Relaxed point defects in Hf6Co7Ga16 (Fm-3m)

Each is one defect in a periodic cell, named by the atoms that it adds and removes. Nearby atoms may have rearranged, and its site needn't be the most stable one. Unless it was free, the lattice is the bulk crystal's, which may come from another functional.

One interstitial H atom (Co7Ga16HHf6, net moment 1.7 μB), relaxed in r2SCAN with the lattice free:
30
Lattice="5.9477 0 -5.9477 -5.9477 -5.9477 0 0 5.9477 -5.9477" pbc="T T T"
Ga 1.927 1.925 -10.034
Ga 4.081 4.079 -10.034
Hf 0.03 0.028 -9.596
Ga 4.081 1.925 -7.88
Ga 1.927 4.079 -7.88
Ga -1.411 -1.413 -7.424
Ga 1.471 -1.413 -7.424
Ga -1.411 1.469 -7.424
Ga 1.471 1.469 -7.424
Hf 0.03 -3.585 -5.983
Co -2.944 -2.946 -5.983
Hf -3.583 0.028 -5.983
Co 0.03 0.028 -5.983
Hf 3.643 0.028 -5.983
Hf 0.03 3.641 -5.983
Ga -1.411 -1.413 -4.542
Ga 1.471 -1.413 -4.542
Ga -1.411 1.469 -4.542
Ga 1.471 1.469 -4.542
Ga -1.867 -4.023 -4.086
Ga -4.021 -1.869 -4.086
Co -2.944 -5.92 -3.009
Co -5.918 -2.946 -3.009
Co 0.03 -2.946 -3.009
Co -2.944 0.028 -3.009
Hf 0.03 0.028 -2.37
Ga -4.021 -4.023 -1.932
Ga -1.867 -1.869 -1.932
H -5.918 -5.92 -0.035
Co -2.944 -2.946 -0.035
